Relaxed structures: P63/mmc Mg(10-11) on Pnma TiB(101)

5 cells of Mg(10-11) on 4 of TiB(101), with [1-543] along [1-2-1]; the film is strained by +3.3% and −3.1% in the plane and −0.1% along its normal. The learned potential PET-MAD placed the film on the substrate, for up to three pairs of terminations. DFT then relaxed up to 6 Å on each side of the interface, with the rest of the substrate held and the rest of the film rigid, and the same atoms of each slab alone.

The interface (B64Mg50Ti64), relaxed in r2SCAN+rVV10:
178
Lattice="6.0944 7.6127 0 -6.0944 7.6127 0 0 0 38.4" pbc="T T F"
Ti -2.292 5.96 6.68
Ti 0.755 5.96 6.68
Ti 3.802 5.96 6.68
Ti 0.755 13.573 6.68
Ti -3.814 8.271 7.144
Ti -0.767 8.271 7.144
Ti 2.28 8.271 7.144
Ti 5.328 8.271 7.144
Ti -0.765 3.809 7.951
Ti 2.282 3.808 7.951
Ti -0.765 11.421 7.951
Ti 2.283 11.421 7.951
B 0.758 2.036 8.251
B -2.289 9.649 8.251
B 0.758 9.649 8.251
B 3.805 9.649 8.251
B -3.813 6.154 8.418
B -0.765 6.154 8.418
B 2.282 6.154 8.418
B -0.765 13.766 8.418
B -2.289 5.308 8.927
B 0.759 5.308 8.927
B 3.806 5.308 8.927
B 0.759 12.92 8.927
B -0.765 1.798 9.171
B -3.812 9.41 9.171
B -0.765 9.41 9.171
B 2.283 9.41 9.171
Ti -5.336 7.635 9.416
Ti -2.289 7.635 9.416
Ti 0.759 7.635 9.416
Ti 3.806 7.635 9.416
Ti -2.286 3.185 10.29
Ti 0.761 3.185 10.29
Ti -2.286 10.798 10.29
Ti 0.761 10.798 10.29
Ti -3.809 5.576 10.696
Ti -0.762 5.576 10.696
Ti 2.285 5.576 10.696
Ti -0.762 13.189 10.696
Ti -0.761 1.094 11.595
Ti -3.808 8.706 11.595
Ti -0.761 8.706 11.595
Ti 2.286 8.706 11.595
B -5.333 6.936 11.84
B -2.286 6.936 11.84
B 0.761 6.936 11.84
B 3.809 6.936 11.84
B -0.762 3.423 12.053
B 2.285 3.423 12.053
B -0.762 11.035 12.053
B 2.285 11.035 12.053
B 0.762 2.583 12.563
B -2.285 10.196 12.563
B 0.762 10.196 12.563
B 3.809 10.196 12.563
B -3.809 6.684 12.783
B -0.762 6.684 12.783
B 2.285 6.684 12.783
B 5.333 6.684 12.783
Ti -2.285 4.912 13.038
Ti 0.762 4.912 13.038
Ti 3.809 4.912 13.038
Ti 0.762 12.525 13.038
Ti -5.333 8.053 13.931
Ti -2.285 8.053 13.931
Ti 0.762 8.053 13.931
Ti 3.809 8.053 13.931
Ti -0.762 2.842 14.334
Ti -3.809 10.455 14.334
Ti -0.762 10.455 14.334
Ti 2.285 10.455 14.334
Ti -3.809 5.983 15.226
Ti -0.762 5.983 15.226
Ti 2.285 5.982 15.226
Ti -0.762 13.595 15.226
B -2.285 4.205 15.487
B 0.761 4.206 15.489
B -2.285 11.82 15.486
B 0.763 11.819 15.488
B -3.811 8.315 15.695
B -0.76 8.315 15.694
B 2.286 8.316 15.694
B 5.332 8.317 15.693
B -5.334 7.478 16.194
B -2.286 7.478 16.192
B 0.764 7.478 16.193
B 3.809 7.48 16.192
B -0.764 3.96 16.439
B 2.284 3.96 16.436
B -0.76 11.571 16.436
B 2.287 11.573 16.438
Ti 0.759 2.194 16.705
Ti -2.287 9.803 16.695
Ti 0.769 9.807 16.701
Ti 3.808 9.807 16.706
Ti -2.286 5.332 17.561
Ti 0.76 5.325 17.568
Ti 3.81 5.324 17.565
Ti 0.764 12.94 17.567
Ti -0.764 7.692 17.949
Ti -3.808 7.695 17.953
Ti 2.291 7.687 17.952
Ti 5.328 7.69 17.952
Ti -0.792 3.248 18.904
Ti 2.287 3.251 18.865
Ti -0.76 10.865 18.861
Ti 2.312 10.863 18.905
B 0.759 1.479 19.117
B -2.286 9.078 19.1
B 0.766 9.092 19.107
B 3.809 9.102 19.182
B -3.812 5.593 19.375
B -0.761 5.585 19.373
B 2.281 5.561 19.393
B -0.756 13.171 19.405
B -2.287 4.827 19.773
B 0.752 4.774 19.815
B 3.811 4.773 19.812
B 0.77 12.389 19.815
B -0.762 8.826 19.95
B -0.756 1.19 19.976
B -3.805 8.823 19.972
B 2.277 8.798 19.972
Ti 3.819 7.078 20.24
Ti -5.339 7.095 20.27
Ti -2.277 7.085 20.29
Ti 0.754 7.088 20.267
Mg -2.262 10.178 21.235
Mg 0.806 2.576 21.269
Mg 0.7 10.182 21.269
Mg -0.845 4.875 21.737
Mg -3.78 4.927 21.75
Mg 2.287 5.078 21.798
Mg -0.753 12.723 21.876
Mg 2.337 8.229 22.418
Mg 5.282 8.245 22.506
Mg -3.744 8.089 22.672
Mg -0.779 7.941 22.761
Mg 3.746 10.268 24.155
Mg -2.402 10.867 24.157
Mg -2.419 5.748 24.309
Mg 3.7 6.449 24.309
Mg 0.792 11.252 24.323
Mg 0.763 2.281 24.52
Mg 0.762 5.362 24.46
Mg 0.733 14.273 24.602
Mg 1.036 8.356 24.941
Mg -0.946 3.749 26.64
Mg -0.946 6.794 26.64
Mg 5.148 8.317 26.64
Mg -0.946 9.839 26.64
Mg -0.946 12.884 26.64
Mg 2.305 3.752 27.015
Mg -3.789 5.275 27.015
Mg 2.305 6.798 27.015
Mg -3.789 8.32 27.015
Mg 2.305 9.842 27.015
Mg 0.431 2.229 29.049
Mg 0.431 5.274 29.049
Mg 0.431 8.319 29.049
Mg 0.431 11.364 29.049
Mg 0.431 14.409 29.049
Mg -2.423 3.756 29.436
Mg 3.671 5.279 29.436
Mg -2.423 6.801 29.436
Mg 3.671 8.324 29.436
Mg -2.423 9.846 29.436
Mg 1.794 3.755 31.504
Mg 1.794 6.8 31.504
Mg -4.3 8.323 31.504
Mg 1.794 9.845 31.504
Mg 1.794 12.89 31.504
Mg -1.013 2.238 31.815
Mg -1.013 5.282 31.815
Mg 5.082 6.805 31.815
Mg -1.013 8.328 31.815
Mg -1.013 11.373 31.815

The strained slab of P63/mmc Mg(10-11) alone (Mg50), relaxed in r2SCAN+rVV10:
50
Lattice="6.0944 7.6127 0 -6.0944 7.6127 0 0 0 23.04" pbc="T T F"
Mg 2.352 5.212 6.606
Mg -3.742 6.735 6.606
Mg 2.353 8.257 6.606
Mg -3.742 9.78 6.606
Mg 2.352 11.302 6.606
Mg -0.448 0.645 6.91
Mg -0.447 3.69 6.91
Mg -0.447 6.735 6.91
Mg -0.447 9.78 6.91
Mg -0.448 12.825 6.91
Mg -2.331 5.212 8.926
Mg 3.764 6.734 8.926
Mg -2.331 8.257 8.926
Mg 3.764 9.779 8.926
Mg -2.331 11.302 8.926
Mg 0.918 2.167 9.311
Mg 0.918 5.212 9.311
Mg -5.176 6.734 9.311
Mg 0.918 8.257 9.311
Mg 0.918 11.302 9.311
Mg -0.953 3.687 11.333
Mg -0.954 6.732 11.333
Mg 5.141 8.255 11.333
Mg -0.954 9.777 11.333
Mg -0.953 12.822 11.333
Mg 2.298 3.69 11.708
Mg -3.797 5.213 11.708
Mg 2.298 6.736 11.708
Mg -3.797 8.258 11.708
Mg 2.298 9.78 11.708
Mg 0.424 2.167 13.742
Mg 0.424 5.212 13.742
Mg 0.424 8.257 13.742
Mg 0.424 11.302 13.742
Mg 0.424 14.347 13.742
Mg -2.43 3.694 14.129
Mg 3.664 5.217 14.129
Mg -2.43 6.739 14.129
Mg 3.664 8.262 14.129
Mg -2.43 9.784 14.129
Mg 1.787 3.693 16.197
Mg 1.787 6.738 16.197
Mg -4.307 8.261 16.197
Mg 1.787 9.783 16.197
Mg 1.787 12.829 16.197
Mg -1.02 2.176 16.508
Mg -1.02 5.221 16.508
Mg 5.074 6.743 16.508
Mg -1.02 8.266 16.508
Mg -1.02 11.311 16.508

The interface (B64Mg50Ti64), relaxed in r2SCAN+rVV10:
178
Lattice="6.0944 7.6127 0 -6.0944 7.6127 0 0 0 38.4" pbc="T T F"
Ti -3.817 8.319 6.638
Ti -0.769 8.319 6.638
Ti 2.278 8.319 6.638
Ti 5.325 8.319 6.638
Ti -0.765 3.841 7.46
Ti 2.282 3.841 7.46
Ti -0.765 11.454 7.46
Ti 2.282 11.454 7.46
B 0.758 2.072 7.667
B -2.289 9.685 7.667
B 0.758 9.685 7.667
B 3.805 9.685 7.667
B -3.81 6.204 7.899
B -0.763 6.204 7.899
B 2.284 6.204 7.899
B -0.763 13.817 7.899
B -2.288 5.421 8.192
B 0.759 5.421 8.192
B 3.807 5.421 8.192
B 0.759 13.034 8.192
B -0.764 1.827 8.607
B -3.811 9.44 8.607
B -0.764 9.44 8.607
B 2.283 9.44 8.607
Ti -5.335 7.663 8.863
Ti -2.287 7.663 8.863
Ti 0.76 7.663 8.863
Ti 3.807 7.663 8.863
Ti -2.287 3.2 9.739
Ti 0.761 3.2 9.739
Ti -2.287 10.812 9.739
Ti 0.761 10.812 9.739
Ti -3.81 5.578 10.128
Ti -0.762 5.577 10.128
Ti 2.285 5.577 10.128
Ti -0.762 13.19 10.128
Ti -0.762 1.101 11.039
Ti -3.809 8.714 11.039
Ti -0.762 8.713 11.039
Ti 2.285 8.713 11.039
B -5.333 6.934 11.268
B -2.285 6.934 11.268
B 0.762 6.934 11.268
B 3.809 6.934 11.268
B -0.762 3.422 11.504
B 2.285 3.422 11.504
B -0.762 11.034 11.504
B 2.285 11.034 11.504
B 0.762 2.583 11.997
B -2.285 10.196 11.997
B 0.762 10.196 11.997
B 3.809 10.196 11.997
B -3.809 6.684 12.217
B -0.762 6.684 12.217
B 2.285 6.684 12.217
B 5.333 6.684 12.217
Ti -2.285 4.912 12.472
Ti 0.762 4.912 12.472
Ti 3.809 4.912 12.472
Ti 0.762 12.525 12.472
Ti -5.333 8.053 13.364
Ti -2.285 8.053 13.364
Ti 0.762 8.053 13.364
Ti 3.809 8.053 13.364
Ti -0.762 2.842 13.768
Ti -3.809 10.455 13.768
Ti -0.762 10.455 13.768
Ti 2.285 10.455 13.768
Ti -3.809 5.983 14.66
Ti -0.762 5.983 14.66
Ti 2.285 5.982 14.66
Ti -0.762 13.595 14.66
B -2.285 4.211 14.916
B 0.762 4.211 14.916
B -2.285 11.823 14.916
B 0.762 11.823 14.916
B -3.809 8.312 15.136
B -0.762 8.312 15.136
B 2.285 8.312 15.136
B 5.333 8.312 15.136
B -5.333 7.47 15.637
B -2.285 7.47 15.636
B 0.762 7.47 15.637
B 3.809 7.47 15.637
B -0.762 3.957 15.865
B 2.287 3.957 15.864
B -0.762 11.57 15.866
B 2.284 11.57 15.866
Ti 0.762 2.189 16.116
Ti -2.285 9.803 16.115
Ti 0.762 9.802 16.116
Ti 3.808 9.803 16.117
Ti -2.288 5.322 17.005
Ti 0.763 5.324 17.004
Ti 3.812 5.323 17.01
Ti 0.76 12.934 17.012
Ti -3.809 7.713 17.416
Ti -0.762 7.714 17.416
Ti 2.288 7.716 17.42
Ti 5.332 7.713 17.419
Ti -0.763 3.262 18.329
Ti 2.286 3.262 18.326
Ti -0.761 10.874 18.331
Ti 2.286 10.874 18.333
B 0.761 1.496 18.545
B -2.285 9.109 18.544
B 0.763 9.111 18.55
B 3.809 9.108 18.554
B -3.81 5.585 18.776
B -0.763 5.587 18.762
B 2.288 5.586 18.769
B -0.762 13.196 18.786
B 0.764 4.766 19.25
B -2.287 4.767 19.254
B 3.811 4.762 19.267
B 0.76 12.374 19.273
B -0.763 1.246 19.471
B -3.808 8.86 19.466
B -0.762 8.857 19.47
B 2.287 8.861 19.479
Ti -5.335 7.08 19.663
Ti -2.286 7.08 19.657
Ti 0.761 7.081 19.653
Ti 3.814 7.078 19.667
Ti 0.768 2.542 20.62
Ti -2.279 10.157 20.614
Ti 0.755 10.157 20.632
Ti 3.806 10.164 20.635
Mg -3.812 5.019 21.148
Mg -0.747 5.049 21.105
Mg 2.271 5.043 21.128
Mg -0.76 12.619 21.184
Mg -3.842 7.916 22.049
Mg -0.755 7.937 22.04
Mg 2.277 7.941 22.031
Mg 5.352 7.928 22.082
Mg -0.807 3.12 23.158
Mg 2.449 3.125 23.205
Mg 2.145 10.785 23.43
Mg -0.722 10.733 23.536
Mg -2.237 5.584 23.93
Mg 3.767 5.802 24.019
Mg 0.809 13.586 24.246
Mg 0.825 5.124 24.488
Mg -2.382 8.404 24.495
Mg 3.755 8.71 24.475
Mg 0.816 8.1 24.635
Mg 0.806 1.382 24.71
Mg -0.903 3.229 26.621
Mg -0.903 6.274 26.621
Mg 5.191 7.797 26.621
Mg -0.903 9.319 26.621
Mg -0.903 12.365 26.621
Mg 2.348 3.233 26.996
Mg -3.746 4.755 26.996
Mg 2.348 6.278 26.996
Mg -3.746 7.8 26.996
Mg 2.348 9.323 26.996
Mg 0.474 1.709 29.03
Mg 0.474 4.754 29.03
Mg 0.474 7.799 29.03
Mg 0.474 10.845 29.03
Mg 0.474 13.89 29.03
Mg -2.38 3.237 29.417
Mg 3.714 4.759 29.417
Mg -2.38 6.282 29.417
Mg 3.714 7.804 29.417
Mg -2.38 9.327 29.417
Mg 1.838 3.236 31.485
Mg 1.838 6.281 31.485
Mg -4.257 7.803 31.485
Mg 1.838 9.326 31.485
Mg 1.838 12.371 31.485
Mg -0.97 1.718 31.795
Mg -0.97 4.763 31.795
Mg -0.97 7.808 31.795
Mg -0.97 10.853 31.795
Mg -0.97 13.898 31.795

The interface (B64Mg50Ti64), relaxed in r2SCAN+rVV10:
178
Lattice="6.0944 7.6127 0 -6.0944 7.6127 0 0 0 40.32" pbc="T T F"
Ti -0.766 3.838 7.446
Ti 2.282 3.838 7.446
Ti -0.765 11.451 7.446
Ti 2.282 11.451 7.446
B 0.758 2.252 7.763
B -2.289 9.864 7.763
B 0.758 9.864 7.763
B 3.805 9.864 7.763
B -3.81 6.132 8
B -0.763 6.132 8
B 2.284 6.132 8
B -0.763 13.745 8
B -2.287 5.419 8.219
B 0.76 5.419 8.219
B 3.807 5.419 8.219
B 0.76 13.032 8.219
B -0.764 1.847 8.477
B -3.811 9.46 8.477
B -0.764 9.46 8.477
B 2.284 9.46 8.477
Ti -5.334 7.689 8.666
Ti -2.287 7.689 8.666
Ti 0.761 7.689 8.666
Ti 3.808 7.689 8.666
Ti -2.288 3.236 9.771
Ti 0.759 3.236 9.771
Ti -2.288 10.849 9.771
Ti 0.759 10.849 9.771
Ti -3.811 5.583 10.14
Ti -0.763 5.582 10.14
Ti 2.284 5.583 10.14
Ti -0.763 13.195 10.14
Ti -0.763 1.095 10.966
Ti -3.81 8.708 10.966
Ti -0.763 8.708 10.966
Ti 2.284 8.708 10.966
B -5.334 6.953 11.239
B -2.287 6.953 11.239
B 0.76 6.953 11.239
B 3.808 6.953 11.239
B -0.763 3.407 11.493
B 2.284 3.407 11.493
B -0.763 11.019 11.493
B 2.284 11.019 11.493
B 0.761 2.57 11.993
B -2.287 10.183 11.993
B 0.761 10.183 11.993
B 3.808 10.183 11.993
B -3.811 6.703 12.185
B -0.764 6.703 12.185
B 2.283 6.703 12.185
B 5.331 6.703 12.185
Ti -2.285 4.912 12.446
Ti 0.762 4.912 12.446
Ti 3.809 4.912 12.446
Ti 0.762 12.525 12.446
Ti -5.333 8.053 13.338
Ti -2.285 8.053 13.338
Ti 0.762 8.053 13.338
Ti 3.809 8.053 13.338
Ti -0.762 2.842 13.741
Ti -3.809 10.455 13.741
Ti -0.762 10.455 13.741
Ti 2.285 10.455 13.741
Ti -3.809 5.983 14.634
Ti -0.762 5.983 14.634
Ti 2.285 5.982 14.634
Ti -0.762 13.595 14.634
B -2.285 4.211 14.889
B 0.762 4.211 14.889
B -2.285 11.823 14.889
B 0.762 11.823 14.889
B -3.809 8.312 15.109
B -0.762 8.312 15.109
B 2.285 8.312 15.109
B 5.333 8.312 15.109
B -5.333 7.47 15.615
B -2.285 7.47 15.613
B 0.762 7.47 15.615
B 3.809 7.47 15.616
B -0.762 3.963 15.833
B 2.285 3.964 15.833
B -0.761 11.576 15.833
B 2.285 11.575 15.834
Ti 0.761 2.188 16.087
Ti -2.285 9.802 16.087
Ti 0.763 9.801 16.086
Ti 3.808 9.801 16.088
Ti -2.286 5.327 16.992
Ti 0.762 5.327 16.992
Ti 3.808 5.329 16.992
Ti 0.762 12.941 16.991
Ti -3.807 7.71 17.38
Ti -0.762 7.71 17.38
Ti 2.287 7.711 17.386
Ti 5.332 7.711 17.385
Ti -0.763 3.271 18.273
Ti 2.284 3.276 18.273
Ti -0.76 10.888 18.273
Ti 2.287 10.884 18.273
B 0.762 1.484 18.496
B -2.284 9.107 18.49
B 0.764 9.095 18.496
B 3.81 9.094 18.505
B -3.81 5.588 18.783
B -0.763 5.588 18.783
B 2.283 5.59 18.785
B -0.76 13.203 18.785
B -2.287 4.766 19.288
B 0.756 4.765 19.288
B 3.809 4.762 19.289
B 0.766 12.378 19.288
B -0.758 1.255 19.418
B -3.805 8.872 19.407
B -0.762 8.872 19.407
B 2.286 8.867 19.423
Ti -2.287 7.088 19.715
Ti -5.325 7.082 19.751
Ti 0.749 7.081 19.753
Ti 3.812 7.076 19.762
Ti 0.772 2.603 20.517
Ti -2.279 10.212 20.528
Ti 0.758 10.223 20.512
Ti 3.819 10.227 20.518
Ti 2.276 4.912 21.044
Ti -3.8 4.93 21.07
Ti -0.783 4.934 21.069
Ti -0.759 12.528 21.05
Mg -3.778 8.107 22.125
Mg -0.812 8.127 22.141
Mg 2.261 8.191 22.068
Mg 5.36 8.188 22.124
Mg -2.336 3.109 23.264
Mg 0.735 3.101 23.251
Mg -2.349 10.727 23.318
Mg 0.656 10.677 23.254
Mg 0.683 6.079 23.534
Mg 3.799 6.099 23.459
Mg 0.829 13.665 23.603
Mg -2.263 6.12 24.181
Mg 2.231 8.184 25.274
Mg -3.948 8.776 25.295
Mg -0.763 8.934 25.496
Mg 2.189 4.534 25.568
Mg 5.309 7.92 25.554
Mg 2.127 11.398 25.632
Mg -0.708 3.45 25.842
Mg -0.787 12.232 25.753
Mg -2.5 4.756 27.792
Mg 3.595 6.279 27.792
Mg -2.5 7.802 27.792
Mg 3.595 9.324 27.792
Mg -2.5 10.847 27.792
Mg 0.752 1.715 28.167
Mg 0.752 4.76 28.167
Mg 0.752 7.805 28.167
Mg 0.752 10.85 28.167
Mg 0.752 13.895 28.167
Mg -1.122 3.236 30.201
Mg -1.122 6.282 30.201
Mg 4.972 7.804 30.201
Mg -1.122 9.326 30.201
Mg -1.122 12.372 30.201
Mg 2.118 3.241 30.588
Mg 2.118 6.286 30.588
Mg -3.977 7.809 30.588
Mg 2.118 9.331 30.588
Mg 2.118 12.376 30.588
Mg 0.241 1.718 32.655
Mg 0.241 4.763 32.655
Mg 0.241 7.808 32.655
Mg 0.241 10.853 32.655
Mg 0.241 13.898 32.655
Mg -2.566 3.245 32.966
Mg 3.528 4.767 32.966
Mg -2.566 6.29 32.966
Mg 3.528 7.812 32.966
Mg -2.566 9.335 32.966
